Relaxed crystal structures

LiRuSn4 (I4/mcm), relaxed in r2SCAN:
{"group": "I4/mcm", "cell": {"a": 6.674, "c": 11.148}, "sites": [["Ru", "4a", 0, 0, 0.25], ["Li", "4c", 0, 0, 0], ["Sn", "16l", 0.1595, 0.6595, 0.138]]}

NaIrSn4 (I4/mcm), relaxed in r2SCAN:
{"group": "I4/mcm", "cell": {"a": 6.678, "c": 13.264}, "sites": [["Ir", "4a", 0, 0, 0.25], ["Na", "4c", 0, 0, 0], ["Sn", "16l", 0.1571, 0.6571, 0.1555]]}

NaRhPb4 (I4/mcm), relaxed in r2SCAN:
{"group": "I4/mcm", "cell": {"a": 6.914, "c": 13.579}, "sites": [["Rh", "4a", 0, 0, 0.25], ["Na", "4c", 0, 0, 0], ["Pb", "16l", 0.1619, 0.6619, 0.1534]]}

CsRhPb4 (I4/mcm), relaxed in r2SCAN:
{"group": "I4/mcm", "cell": {"a": 6.906, "c": 17.421}, "sites": [["Rh", "4a", 0, 0, 0.25], ["Cs", "4c", 0, 0, 0], ["Pb", "16l", 0.1641, 0.6641, 0.1755]]}

CsPtPb4 (I4/mcm), relaxed in r2SCAN:
{"group": "I4/mcm", "cell": {"a": 6.952, "c": 17.601}, "sites": [["Pt", "4a", 0, 0, 0.25], ["Cs", "4c", 0, 0, 0], ["Pb", "16l", 0.1636, 0.6636, 0.1737]]}

CsPtSn4 (I4/mcm), relaxed in r2SCAN:
{"group": "I4/mcm", "cell": {"a": 6.669, "c": 17.615}, "sites": [["Pt", "4a", 0, 0, 0.25], ["Cs", "4c", 0, 0, 0], ["Sn", "16l", 0.1615, 0.6615, 0.1757]]}

CsPdPb4 (I4/mcm), relaxed in r2SCAN:
{"group": "I4/mcm", "cell": {"a": 7.043, "c": 17.389}, "sites": [["Pd", "4a", 0, 0, 0.25], ["Cs", "4c", 0, 0, 0], ["Pb", "16l", 0.1622, 0.6622, 0.1757]]}

CsRhSn4 (I4/mcm), relaxed in r2SCAN:
{"group": "I4/mcm", "cell": {"a": 6.683, "c": 17.327}, "sites": [["Rh", "4a", 0, 0, 0.25], ["Cs", "4c", 0, 0, 0], ["Sn", "16l", 0.1599, 0.6599, 0.1791]]}

CsAuPb4 (I4/mcm), relaxed in r2SCAN:
{"group": "I4/mcm", "cell": {"a": 7.402, "c": 16.993}, "sites": [["Au", "4a", 0, 0, 0.25], ["Cs", "4c", 0, 0, 0], ["Pb", "16l", 0.1568, 0.6568, 0.1775]]}

CsIrSn4 (I4/mcm), relaxed in r2SCAN:
{"group": "I4/mcm", "cell": {"a": 6.682, "c": 17.318}, "sites": [["Ir", "4a", 0, 0, 0.25], ["Cs", "4c", 0, 0, 0], ["Sn", "16l", 0.1594, 0.6594, 0.1784]]}
